Relaxed structures from a DFT study of these cases:
- tricarbonyl(cycloheptatriene)molybdenum adsorbed on a full inhibitor layer of acetylacetone (enol) (bound by Hacac + OH* → C5H7O2* + H2O; 3.6 per nm²) on amorphous Al2O3 with 7.2 OH per nm²
- the reaction [C5H7O2]* + Mo(cht)(CO)3 → [C5H7O2]Mo(cht)(CO)2* + CO (Mo(cht)(CO)3 = tricarbonyl(cycloheptatriene)molybdenum) at a full inhibitor layer of acetylacetone (enol) (bound by Hacac + OH* → C5H7O2* + H2O; 3.6 per nm²) on amorphous Al2O3 with 7.2 OH per nm²
- the reaction Mo(cht)(CO)3 → Mo(cht)(CO)2* + CO (Mo(cht)(CO)3 = tricarbonyl(cycloheptatriene)molybdenum) at a full inhibitor layer of acetylacetone (enol) (bound by Hacac + OH* → C5H7O2* + H2O; 3.6 per nm²) on amorphous Al2O3 with 7.2 OH per nm²
- tricarbonyl(cycloheptatriene)molybdenum adsorbed on a full inhibitor layer of acetylacetone (enol) (bound by Hacac + OH* → C5H7O2* + H2O; 3.6 per nm²), less one molecule per cell, on amorphous Al2O3 with 7.2 OH per nm²
- the reaction Mo(cht)(CO)3 → Mo(cht)(CO)2* + CO (Mo(cht)(CO)3 = tricarbonyl(cycloheptatriene)molybdenum) at a full inhibitor layer of acetylacetone (enol) (bound by Hacac + OH* → C5H7O2* + H2O; 3.6 per nm²), less one molecule per cell, on amorphous Al2O3 with 7.2 OH per nm²
- the reaction [C5H7O2]* + Mo(cht)(CO)3 → [C5H7O2]Mo(cht)(CO)2* + CO (Mo(cht)(CO)3 = tricarbonyl(cycloheptatriene)molybdenum) at a full inhibitor layer of acetylacetone (enol) (bound by Hacac + OH* → C5H7O2* + H2O; 3.6 per nm²), less one molecule per cell, on amorphous Al2O3 with 7.2 OH per nm²

They can include metastable forms and reference structures, such as a clean host or a free molecule. Learned potentials proposed many of the starting structures, and made any amorphous part.

A slab (Al36C29H46MoO67), relaxed in r2SCAN+rVV10 with the first 52 atoms held:
179
Lattice="10.3634 0 0 -0.0736 10.699 0 0 0 32.5" pbc="T T F"
H 0.559 4.656 6
H 9.607 0.713 6.199
H 5.632 10.403 6.731
O 0.467 5.129 6.829
O 9.748 10.666 6.761
H 9.216 6.821 7.071
O 5.081 10.394 7.52
H 5.85 3.325 7.611
H 1.074 0.032 7.696
O 8.667 6.339 7.703
O 9.895 2.857 7.856
O 7.309 9.059 7.923
O 7.394 1.112 8.008
O 5.21 2.731 8.013
O 2.407 3.369 8.13
Al 9.449 4.684 8.081
Al 1.776 5.05 8.104
O 2.843 6.349 8.106
Al 8.641 10.293 8.097
O 1.708 0.529 8.281
Al 1.059 2.227 8.485
Al 5.694 1.061 8.626
O 7.882 4.029 8.639
O 9.609 8.793 8.656
Al 8.473 2.212 8.85
Al 5.698 9.097 8.78
Al 8.071 7.672 8.858
O 3.776 9.044 9.201
Al 3.864 3.176 9.336
O 0.419 4.942 9.326
O 9.387 0.712 9.424
Al 3.141 7.388 9.432
O 4.031 1.361 9.509
O 6.329 7.542 9.528
Al 2.936 10.63 9.5
O 5.972 10.427 9.972
Al 6.879 4.149 10.114
O 0.801 2.328 10.245
O 5.134 4.168 10.174
Al 10.305 8.272 10.16
O 1.593 7.613 10.329
O 9.011 7.104 10.36
O 7.605 2.534 10.503
O 2.728 4.054 10.619
Al 0.226 0.58 10.739
O 4.096 6.629 10.674
Al 0.954 4.024 10.781
O 1.936 10.629 10.955
O 7.274 5.504 11.122
Al 5.875 6.843 11.183
O 9.971 9.604 11.252
Al 4.009 4.947 11.604
Al 5.922 10.15 11.649
Al 8.905 5.921 11.751
O 10.03 4.525 11.971
Al 8.068 1.848 12.098
Al 1.97 7.239 12.058
O 9.769 1.328 12.184
O 6.39 8.456 12.19
O 2.449 5.622 12.55
O 4.39 10.502 12.491
O 6.897 0.625 12.555
O 5.231 5.971 12.607
O 0.221 7.383 12.612
O 4.559 3.548 12.747
Al 2.549 10.372 12.664
Al 10.01 9.122 12.887
O 2.779 8.493 13
O 2.292 1.383 13.328
O 7.779 3.141 13.309
O 0.896 10.145 13.518
Al 0.322 1.145 13.736
O 8.584 5.849 13.667
Al 3.481 2.571 13.775
Al 6.05 3.278 13.794
Al 7.05 8.464 13.875
Al 9.455 4.194 13.951
O 8.804 8.472 13.969
Al 5.233 0.179 14.062
Al 2.237 5.278 14.275
Al 5.133 6.078 14.301
O 0.23 2.84 14.361
Al 9.992 6.97 14.38
O 5.029 1.87 14.454
H 1.128 3.18 14.645
O 0.536 5.453 14.602
O 9.352 0.498 14.7
O 6.54 9.953 14.733
O 2.679 3.71 14.8
O 3.483 6.506 14.825
O 6.447 7.138 14.836
Al 2.9 8.248 14.831
O 6.035 4.666 14.897
H 0.814 9.032 14.882
O 3.77 9.962 14.923
O 1.042 8.095 15.062
Al 7.516 5.683 15.402
Al 7.95 0.16 15.528
O 8.617 4.25 15.728
H 3.735 10.185 15.885
O 9.045 6.834 16.051
O 7.051 1.597 16.155
O 3.149 8.409 16.638
H 10.279 10.061 16.563
H 4.443 2.364 16.916
H 1.153 6.425 16.901
H 5.69 3.583 16.955
O 8.029 9.939 17.087
H 1.61 10.273 17.117
C 6.357 1.57 17.248
O 9.589 1.721 17.209
Al 9.07 3.434 17.19
O 6.772 5.898 17.151
C 0.436 1.29 17.328
H 2.996 5.936 17.341
C 9.495 6.792 17.278
H 0.827 8.075 17.344
C 0.567 10.519 17.299
C 5.36 2.657 17.433
H 4.705 6.257 17.426
C 1.511 2.113 17.625
C 0.555 7.048 17.56
O 3.745 0.122 17.665
H 2.477 1.646 17.761
C 3.502 7.955 17.774
O 0.246 4.091 17.882
C 3.745 6.497 17.89
C 1.325 3.414 18.072
C 6.557 0.615 18.235
C 7.306 6.279 18.238
C 7.429 10.297 18.166
C 8.673 6.536 18.347
H 0.287 10.111 18.278
H 7.1 3.733 18.445
H 5.128 2.795 18.489
H 3.323 4.031 18.472
O 8 3.446 18.615
H 0.778 6.813 18.598
C 3.586 10.211 18.751
H 3.774 6.184 18.927
C 3.63 8.796 18.872
C 2.357 3.995 18.971
H 6.025 0.739 19.162
H 8.358 8.692 19.217
H 2.075 4.985 19.311
H 9.098 6.614 19.336
H 5.922 7.442 19.3
C 6.451 6.492 19.434
C 7.845 9.624 19.429
H 5.699 5.719 19.535
H 2.488 3.345 19.838
H 0.258 2.682 19.884
H 3.74 8.355 19.854
H 8.533 10.301 19.948
C 3.459 0.319 20.014
H 4.009 1.26 19.974
H 2.394 0.572 20.08
H 7.002 9.472 20.101
H 7.047 6.547 20.342
H 10.235 4.943 20.44
C 10.181 2.85 20.856
C 6.002 3.736 20.935
H 3.663 10.474 20.916
Mo 7.773 3.02 20.966
O 4.883 4.097 20.951
H 10.196 0.774 21.115
C 9.842 4.217 21.142
C 6.763 1.416 21.365
C 9.918 1.716 21.575
O 6.2 0.476 21.766
C 8.956 4.698 22.113
H 8.778 5.769 22.107
C 9.458 1.706 23.004
C 8.132 3.929 22.984
C 8.188 2.524 23.124
H 9.242 0.68 23.303
H 7.353 4.473 23.506
H 10.25 2.075 23.669
H 7.421 2.102 23.764

A slab (Al36C20H38O65), relaxed in r2SCAN+rVV10 with the first 52 atoms held:
159
Lattice="10.3634 0 0 -0.0736 10.699 0 0 0 30" pbc="T T F"
H 0.559 4.656 6
H 9.607 0.713 6.199
H 5.632 10.403 6.731
O 0.467 5.129 6.829
O 9.748 10.666 6.761
H 9.216 6.821 7.071
O 5.081 10.394 7.52
H 5.85 3.325 7.611
H 1.074 0.032 7.696
O 8.667 6.339 7.703
O 9.895 2.857 7.856
O 7.309 9.059 7.923
O 7.394 1.112 8.008
O 5.21 2.731 8.013
O 2.407 3.369 8.13
Al 9.449 4.684 8.081
Al 1.776 5.05 8.104
O 2.843 6.349 8.106
Al 8.641 10.293 8.097
O 1.708 0.529 8.281
Al 1.059 2.227 8.485
Al 5.694 1.061 8.626
O 7.882 4.029 8.639
O 9.609 8.793 8.656
Al 8.473 2.212 8.85
Al 5.698 9.097 8.78
Al 8.071 7.672 8.858
O 3.776 9.044 9.201
Al 3.864 3.176 9.336
O 0.419 4.942 9.326
O 9.387 0.712 9.424
Al 3.141 7.388 9.432
O 4.031 1.361 9.509
O 6.329 7.542 9.528
Al 2.936 10.63 9.5
O 5.972 10.427 9.972
Al 6.879 4.149 10.114
O 0.801 2.328 10.245
O 5.134 4.168 10.174
Al 10.305 8.272 10.16
O 1.593 7.613 10.329
O 9.011 7.104 10.36
O 7.605 2.534 10.503
O 2.728 4.054 10.619
Al 0.226 0.58 10.739
O 4.096 6.629 10.674
Al 0.954 4.024 10.781
O 1.936 10.629 10.955
O 7.274 5.504 11.122
Al 5.875 6.843 11.183
O 9.971 9.604 11.252
Al 4.009 4.947 11.604
Al 5.907 10.121 11.649
Al 8.882 5.947 11.722
O 10.029 4.578 11.924
Al 8.032 1.827 12.088
Al 2.004 7.266 12.06
O 9.724 1.275 12.222
O 6.417 8.442 12.204
O 2.476 5.644 12.535
O 4.407 10.489 12.534
O 6.873 0.593 12.579
O 5.234 5.971 12.605
O 0.28 7.417 12.629
O 4.555 3.529 12.726
Al 2.552 10.411 12.689
Al 10.099 9.119 12.891
O 2.737 8.549 13.038
O 7.725 3.162 13.189
O 2.355 1.38 13.38
O 8.626 5.935 13.589
O 0.836 10.24 13.583
Al 6.056 3.288 13.743
Al 0.329 1.224 13.765
Al 3.538 2.566 13.819
Al 9.58 4.322 13.798
Al 7.116 8.444 13.887
O 0.381 2.983 14.032
O 8.874 8.544 14.004
Al 5.391 0.197 14.059
Al 2.293 5.317 14.26
Al 5.172 6.096 14.303
Al 10.015 7.005 14.389
O 5.102 1.878 14.481
H 1.216 3.26 14.505
O 0.588 5.504 14.546
O 2.743 3.756 14.798
O 3.519 6.553 14.803
O 6.519 7.107 14.841
O 6.701 9.947 14.76
O 6.037 4.65 14.859
Al 2.919 8.293 14.871
O 3.944 9.9 14.99
O 9.356 1.091 15.056
O 1.051 8.093 15.139
O 8.706 4.147 15.442
Al 7.55 5.568 15.367
H 0.627 8.885 15.519
Al 7.996 10.666 15.786
H 3.994 10.067 15.956
O 9.043 6.693 16.062
O 7.388 1.627 16.195
Al 8.993 2.567 16.165
O 9.489 9.713 16.477
O 0.422 2.573 16.727
O 3.205 8.322 16.699
H 6.698 1.771 16.846
H 2.844 3.368 16.939
H 1.473 10.6 16.913
H 1.111 7.277 17.044
H 0.887 5.551 17.054
O 6.789 5.66 17.115
H 2.929 5.791 17.196
C 9.479 6.548 17.287
O 7.122 10.064 17.419
H 4.634 5.982 17.47
C 0.564 6.481 17.535
C 9.91 10.089 17.636
H 2.865 1.833 17.776
C 0.995 2.855 17.833
C 2.483 2.859 17.836
C 3.649 6.271 17.847
C 3.522 7.763 17.802
C 1.008 10.207 17.817
O 3.948 10.662 17.932
O 8.524 2.919 17.997
H 1.455 9.234 18.019
C 7.294 5.987 18.224
C 8.631 6.366 18.36
H 0.786 6.432 18.598
C 7.675 10.192 18.554
H 1.313 0.165 18.654
H 2.882 3.319 18.741
C 9.056 10.355 18.698
H 3.543 5.892 18.864
C 3.715 8.527 18.945
C 3.78 9.958 18.938
C 0.278 3.112 19.007
C 9.249 3.077 19.03
H 5.795 5.042 19.421
C 6.429 5.928 19.444
H 9.061 6.409 19.35
H 5.771 6.803 19.436
H 6.223 0.36 19.731
H 6.148 9.309 19.726
H 9.48 10.59 19.665
C 6.8 10.183 19.762
H 0.82 3.295 19.924
H 3.77 8.017 19.9
H 3.992 0.982 20.224
H 7.508 3.519 20.192
C 8.526 3.166 20.343
C 3.596 10.642 20.284
H 7.023 5.952 20.355
H 2.533 10.626 20.547
H 7.377 10.187 20.686
H 8.47 2.161 20.774
H 9.049 3.804 21.056
H 4.131 10.128 21.084

A slab (Al36C20H38O65), relaxed in r2SCAN+rVV10 with the first 52 atoms held:
159
Lattice="10.3634 0 0 -0.0736 10.699 0 0 0 30" pbc="T T F"
H 0.559 4.656 6
H 9.607 0.713 6.199
H 5.632 10.403 6.731
O 0.467 5.129 6.829
O 9.748 10.666 6.761
H 9.216 6.821 7.071
O 5.081 10.394 7.52
H 5.85 3.325 7.611
H 1.074 0.032 7.696
O 8.667 6.339 7.703
O 9.895 2.857 7.856
O 7.309 9.059 7.923
O 7.394 1.112 8.008
O 5.21 2.731 8.013
O 2.407 3.369 8.13
Al 9.449 4.684 8.081
Al 1.776 5.05 8.104
O 2.843 6.349 8.106
Al 8.641 10.293 8.097
O 1.708 0.529 8.281
Al 1.059 2.227 8.485
Al 5.694 1.061 8.626
O 7.882 4.029 8.639
O 9.609 8.793 8.656
Al 8.473 2.212 8.85
Al 5.698 9.097 8.78
Al 8.071 7.672 8.858
O 3.776 9.044 9.201
Al 3.864 3.176 9.336
O 0.419 4.942 9.326
O 9.387 0.712 9.424
Al 3.141 7.388 9.432
O 4.031 1.361 9.509
O 6.329 7.542 9.528
Al 2.936 10.63 9.5
O 5.972 10.427 9.972
Al 6.879 4.149 10.114
O 0.801 2.328 10.245
O 5.134 4.168 10.174
Al 10.305 8.272 10.16
O 1.593 7.613 10.329
O 9.011 7.104 10.36
O 7.605 2.534 10.503
O 2.728 4.054 10.619
Al 0.226 0.58 10.739
O 4.096 6.629 10.674
Al 0.954 4.024 10.781
O 1.936 10.629 10.955
O 7.274 5.504 11.122
Al 5.875 6.843 11.183
O 9.971 9.604 11.252
Al 4.009 4.947 11.604
Al 5.906 10.121 11.649
Al 8.882 5.948 11.722
O 10.028 4.578 11.924
Al 8.033 1.827 12.088
Al 2.004 7.266 12.06
O 9.725 1.275 12.223
O 6.417 8.441 12.203
O 2.474 5.643 12.536
O 4.408 10.489 12.533
O 6.873 0.593 12.578
O 5.234 5.971 12.604
O 0.28 7.416 12.629
O 4.555 3.529 12.726
Al 2.553 10.41 12.69
Al 10.098 9.119 12.891
O 2.738 8.549 13.036
O 7.726 3.161 13.189
O 2.355 1.38 13.379
O 8.625 5.935 13.589
O 0.835 10.24 13.583
Al 6.056 3.286 13.744
Al 0.331 1.226 13.764
Al 3.538 2.566 13.819
Al 9.577 4.322 13.8
Al 7.115 8.442 13.885
O 0.379 2.985 14.032
O 8.874 8.544 14.004
Al 5.392 0.197 14.058
Al 2.29 5.317 14.262
Al 5.17 6.094 14.302
Al 10.016 7.005 14.39
O 5.101 1.877 14.481
H 1.214 3.262 14.508
O 0.588 5.506 14.55
O 2.742 3.755 14.8
O 3.517 6.551 14.8
O 6.516 7.106 14.84
O 6.702 9.946 14.757
O 6.035 4.649 14.859
Al 2.922 8.292 14.868
O 3.942 9.902 14.989
O 9.361 1.093 15.059
O 1.054 8.095 15.137
O 8.703 4.149 15.442
Al 7.546 5.568 15.369
H 0.629 8.892 15.506
Al 8.001 10.664 15.779
H 3.992 10.066 15.955
O 9.037 6.695 16.063
O 7.382 1.625 16.179
Al 8.987 2.569 16.165
O 9.495 9.708 16.469
O 0.417 2.584 16.73
O 3.215 8.32 16.696
H 6.685 1.768 16.823
H 1.521 0.006 16.89
H 2.843 3.328 16.938
H 1.098 7.267 17.001
O 6.782 5.661 17.115
H 0.852 5.548 17.161
H 2.9 5.792 17.186
C 9.458 6.584 17.296
O 7.134 10.059 17.411
H 4.605 5.959 17.472
C 0.542 6.521 17.556
C 9.921 10.107 17.62
C 0.982 2.867 17.84
C 3.623 6.261 17.844
C 3.513 7.753 17.802
C 1.02 10.244 17.781
H 2.852 1.843 17.863
C 2.471 2.871 17.858
H 1.492 9.27 17.897
O 3.963 10.652 17.94
O 8.509 2.913 17.991
C 7.271 6.02 18.222
C 8.599 6.425 18.364
C 7.69 10.186 18.544
H 0.764 6.559 18.62
H 1.337 0.152 18.651
H 2.858 3.383 18.739
C 9.07 10.374 18.682
H 3.506 5.881 18.859
C 3.706 8.514 18.947
C 3.795 9.944 18.943
C 0.256 3.123 19.01
C 9.228 3.079 19.028
H 5.778 5.076 19.429
C 6.396 5.972 19.436
H 9.016 6.503 19.358
H 5.723 6.834 19.403
H 9.493 10.623 19.645
H 6.162 9.277 19.696
H 6.252 0.327 19.76
C 6.822 10.144 19.757
H 0.793 3.306 19.929
H 3.753 8.003 19.901
H 4.061 0.955 20.244
H 7.556 3.703 20.202
C 8.49 3.159 20.331
C 3.638 10.623 20.296
H 6.983 6.028 20.351
H 8.229 2.141 20.635
H 2.576 10.631 20.56
H 7.406 10.113 20.675
H 9.088 3.61 21.122
H 4.162 10.089 21.09

A slab (Al36C30H46MoO68), relaxed in r2SCAN+rVV10 with the first 52 atoms held:
181
Lattice="10.3634 0 0 -0.0736 10.699 0 0 0 32.5" pbc="T T F"
H 0.559 4.656 6
H 9.607 0.713 6.199
H 5.632 10.403 6.731
O 0.467 5.129 6.829
O 9.748 10.666 6.761
H 9.216 6.821 7.071
O 5.081 10.394 7.52
H 5.85 3.325 7.611
H 1.074 0.032 7.696
O 8.667 6.339 7.703
O 9.895 2.857 7.856
O 7.309 9.059 7.923
O 7.394 1.112 8.008
O 5.21 2.731 8.013
O 2.407 3.369 8.13
Al 9.449 4.684 8.081
Al 1.776 5.05 8.104
O 2.843 6.349 8.106
Al 8.641 10.293 8.097
O 1.708 0.529 8.281
Al 1.059 2.227 8.485
Al 5.694 1.061 8.626
O 7.882 4.029 8.639
O 9.609 8.793 8.656
Al 8.473 2.212 8.85
Al 5.698 9.097 8.78
Al 8.071 7.672 8.858
O 3.776 9.044 9.201
Al 3.864 3.176 9.336
O 0.419 4.942 9.326
O 9.387 0.712 9.424
Al 3.141 7.388 9.432
O 4.031 1.361 9.509
O 6.329 7.542 9.528
Al 2.936 10.63 9.5
O 5.972 10.427 9.972
Al 6.879 4.149 10.114
O 0.801 2.328 10.245
O 5.134 4.168 10.174
Al 10.305 8.272 10.16
O 1.593 7.613 10.329
O 9.011 7.104 10.36
O 7.605 2.534 10.503
O 2.728 4.054 10.619
Al 0.226 0.58 10.739
O 4.096 6.629 10.674
Al 0.954 4.024 10.781
O 1.936 10.629 10.955
O 7.274 5.504 11.122
Al 5.875 6.843 11.183
O 9.971 9.604 11.252
Al 4.009 4.947 11.604
Al 5.909 10.108 11.644
Al 8.877 5.952 11.73
O 10.03 4.598 11.918
Al 8.041 1.83 12.081
Al 1.995 7.282 12.078
O 9.725 1.269 12.194
O 6.448 8.436 12.208
O 6.833 0.636 12.54
O 2.475 5.657 12.539
O 4.409 10.456 12.546
O 5.229 5.978 12.606
O 4.56 3.519 12.705
O 0.273 7.43 12.668
Al 2.55 10.397 12.69
Al 10.079 9.127 12.902
O 2.726 8.551 13.082
O 7.74 3.186 13.157
O 2.395 1.35 13.401
O 8.63 5.932 13.615
O 0.829 10.238 13.586
Al 6.067 3.292 13.701
Al 0.31 1.218 13.751
Al 3.556 2.563 13.815
Al 9.568 4.302 13.784
O 0.406 2.987 13.936
Al 7.122 8.439 13.91
Al 5.445 0.221 14.012
O 8.893 8.56 14.084
Al 2.293 5.324 14.26
Al 5.185 6.103 14.303
H 1.24 3.257 14.417
Al 10.02 7.009 14.444
O 5.134 1.883 14.475
O 0.595 5.513 14.582
O 6.744 9.994 14.678
O 2.747 3.76 14.771
O 6.045 4.643 14.814
O 3.528 6.565 14.815
O 9.241 1.076 14.882
O 6.526 7.101 14.866
Al 2.938 8.275 14.936
O 4.038 9.783 15.054
O 1.086 8.105 15.233
O 8.732 4.066 15.432
Al 7.564 5.507 15.369
H 0.703 8.946 15.54
Al 8.072 10.609 15.777
H 4.274 9.836 15.992
O 8.998 6.653 16.113
Al 9.103 2.478 16.15
H 2.91 1.333 16.348
O 0.587 2.153 16.394
O 7.607 1.47 16.538
O 9.654 10.029 16.664
H 2.905 5.558 16.842
H 3.495 2.852 17.046
H 1.016 6.05 17.013
O 3.27 8.275 16.958
O 6.775 5.432 17.084
O 7.134 9.556 17.06
C 2.815 2.011 17.196
H 4.582 5.827 17.21
H 7.035 1.614 17.3
C 1.406 2.487 17.315
C 9.398 6.497 17.355
H 0.786 7.72 17.446
C 3.57 5.956 17.601
C 0.454 6.712 17.669
H 1.569 9.854 17.835
C 3.33 7.415 17.906
C 9.78 9.867 17.936
O 9.053 2.958 17.995
H 3.116 1.497 18.113
C 7.286 5.596 18.228
C 7.461 9.225 18.239
C 8.579 6.093 18.388
H 5.929 7.808 18.374
C 0.995 3.162 18.465
H 3.472 5.345 18.496
C 0.762 10.113 18.522
O 5.779 2.044 18.596
H 0.924 0.482 18.748
H 0.666 6.467 18.705
C 10.007 3.238 18.795
C 8.735 9.473 18.762
C 6.398 8.548 19.021
H 1.725 3.388 19.226
H 6.233 4.142 19.347
C 3.149 7.678 19.279
H 5.619 9.273 19.268
C 6.471 5.205 19.418
H 5.524 5.746 19.412
H 9.005 6.11 19.38
H 0.882 9.573 19.457
C 5.323 1.555 19.558
H 2.914 6.773 19.831
H 8.954 9.228 19.792
H 6.766 8.076 19.931
O 3.659 9.93 19.901
C 3.131 8.804 20.128
C 9.642 3.532 20.223
H 8.591 3.797 20.306
H 6.991 5.412 20.351
H 10.276 4.315 20.641
H 9.824 2.634 20.821
H 7.382 10.032 21.026
H 7.529 1.708 21.054
C 3.37 2.186 21.113
Mo 4.696 0.772 21.195
O 2.66 3.107 21.218
H 1.491 8.052 21.304
C 2.438 8.574 21.457
C 6.852 1.251 21.766
C 6.756 10.534 21.753
H 2.261 9.524 21.958
H 3.048 7.941 22.106
H 5.853 8.672 22.178
C 5.812 9.735 22.399
H 6.739 3.102 22.798
C 6.51 2.055 22.996
C 5.02 1.926 23.194
C 4.718 10.134 23.238
H 4.474 2.836 23.413
C 4.4 0.727 23.6
H 4.084 9.329 23.585
H 7.087 1.751 23.88
H 3.431 0.799 24.086
O 8.574 7.407 25.046
C 9.098 7.468 26.04

A slab (Al36C29H46MoO67), relaxed in r2SCAN+rVV10 with the first 52 atoms held:
179
Lattice="10.3634 0 0 -0.0736 10.699 0 0 0 32.5" pbc="T T F"
H 0.559 4.656 6
H 9.607 0.713 6.199
H 5.632 10.403 6.731
O 0.467 5.129 6.829
O 9.748 10.666 6.761
H 9.216 6.821 7.071
O 5.081 10.394 7.52
H 5.85 3.325 7.611
H 1.074 0.032 7.696
O 8.667 6.339 7.703
O 9.895 2.857 7.856
O 7.309 9.059 7.923
O 7.394 1.112 8.008
O 5.21 2.731 8.013
O 2.407 3.369 8.13
Al 9.449 4.684 8.081
Al 1.776 5.05 8.104
O 2.843 6.349 8.106
Al 8.641 10.293 8.097
O 1.708 0.529 8.281
Al 1.059 2.227 8.485
Al 5.694 1.061 8.626
O 7.882 4.029 8.639
O 9.609 8.793 8.656
Al 8.473 2.212 8.85
Al 5.698 9.097 8.78
Al 8.071 7.672 8.858
O 3.776 9.044 9.201
Al 3.864 3.176 9.336
O 0.419 4.942 9.326
O 9.387 0.712 9.424
Al 3.141 7.388 9.432
O 4.031 1.361 9.509
O 6.329 7.542 9.528
Al 2.936 10.63 9.5
O 5.972 10.427 9.972
Al 6.879 4.149 10.114
O 0.801 2.328 10.245
O 5.134 4.168 10.174
Al 10.305 8.272 10.16
O 1.593 7.613 10.329
O 9.011 7.104 10.36
O 7.605 2.534 10.503
O 2.728 4.054 10.619
Al 0.226 0.58 10.739
O 4.096 6.629 10.674
Al 0.954 4.024 10.781
O 1.936 10.629 10.955
O 7.274 5.504 11.122
Al 5.875 6.843 11.183
O 9.971 9.604 11.252
Al 4.009 4.947 11.604
Al 5.909 10.107 11.643
Al 8.877 5.952 11.73
O 10.031 4.598 11.919
Al 8.041 1.83 12.081
Al 1.996 7.281 12.078
O 9.725 1.27 12.194
O 6.449 8.436 12.209
O 6.833 0.635 12.54
O 2.475 5.657 12.539
O 4.409 10.456 12.545
O 5.229 5.978 12.605
O 4.558 3.519 12.705
O 0.274 7.43 12.669
Al 2.55 10.398 12.69
Al 10.078 9.126 12.902
O 2.727 8.552 13.081
O 7.739 3.186 13.156
O 2.395 1.35 13.402
O 8.632 5.932 13.616
O 0.827 10.238 13.588
Al 6.066 3.292 13.7
Al 0.307 1.218 13.752
Al 3.556 2.563 13.816
Al 9.57 4.304 13.786
O 0.406 2.988 13.937
Al 7.122 8.439 13.911
Al 5.445 0.221 14.011
O 8.894 8.559 14.084
Al 2.293 5.324 14.261
Al 5.187 6.103 14.302
H 1.241 3.256 14.417
Al 10.021 7.009 14.445
O 5.135 1.883 14.475
O 0.596 5.514 14.586
O 6.744 9.994 14.678
O 2.747 3.759 14.772
O 6.045 4.643 14.812
O 3.53 6.566 14.812
O 9.234 1.077 14.88
O 6.527 7.101 14.868
Al 2.942 8.275 14.933
O 4.041 9.784 15.053
O 1.089 8.109 15.232
O 8.732 4.066 15.431
Al 7.563 5.504 15.372
H 0.707 8.959 15.515
Al 8.068 10.611 15.779
H 4.279 9.834 15.991
Al 9.103 2.479 16.15
O 8.997 6.652 16.12
H 2.898 1.299 16.324
O 0.585 2.138 16.387
O 7.61 1.473 16.546
O 9.649 10.021 16.656
H 2.887 5.571 16.827
H 3.499 2.806 17.037
O 3.274 8.276 16.956
O 6.769 5.422 17.084
O 7.125 9.565 17.064
C 2.814 1.968 17.18
H 4.567 5.816 17.203
H 0.981 5.925 17.17
H 7.035 1.618 17.306
C 1.409 2.456 17.309
H 0.828 7.654 17.328
C 9.385 6.507 17.367
C 3.555 5.954 17.591
C 0.439 6.713 17.695
H 1.568 9.831 17.805
C 3.329 7.414 17.903
C 9.78 9.851 17.925
O 9.063 2.973 17.991
H 3.113 1.442 18.09
C 7.273 5.596 18.229
C 7.458 9.229 18.24
C 8.558 6.107 18.396
H 5.93 7.807 18.383
C 1.009 3.127 18.464
H 3.446 5.338 18.481
C 0.769 10.073 18.506
O 5.759 2.053 18.59
H 0.939 0.434 18.767
C 10.022 3.235 18.792
H 0.613 6.613 18.762
C 8.735 9.469 18.757
C 6.398 8.551 19.026
H 1.743 3.343 19.224
C 3.156 7.673 19.278
H 5.616 9.274 19.272
H 6.263 4.126 19.366
C 6.459 5.198 19.418
H 5.492 5.703 19.394
H 8.976 6.134 19.39
H 0.894 9.501 19.422
C 5.302 1.568 19.554
H 2.925 6.766 19.828
H 8.958 9.218 19.784
H 6.768 8.084 19.937
O 3.659 9.926 19.901
C 3.142 8.796 20.131
C 9.661 3.546 20.217
H 8.624 3.859 20.294
H 6.962 5.441 20.353
H 10.329 4.296 20.641
H 9.796 2.639 20.815
H 7.513 1.75 21.029
H 7.384 10.073 20.999
C 3.335 2.168 21.127
Mo 4.688 0.778 21.193
O 2.608 3.073 21.247
H 1.537 8.012 21.339
C 2.473 8.558 21.47
C 6.847 1.286 21.749
C 6.762 10.569 21.734
H 2.282 9.508 21.968
H 3.11 7.946 22.114
H 5.882 8.699 22.174
C 5.832 9.762 22.391
H 6.725 3.136 22.78
C 6.504 2.087 22.978
C 5.017 1.945 23.182
C 4.743 10.152 23.24
H 4.463 2.851 23.4
C 4.411 0.742 23.598
H 4.12 9.341 23.596
H 7.087 1.787 23.861
H 3.445 0.805 24.092
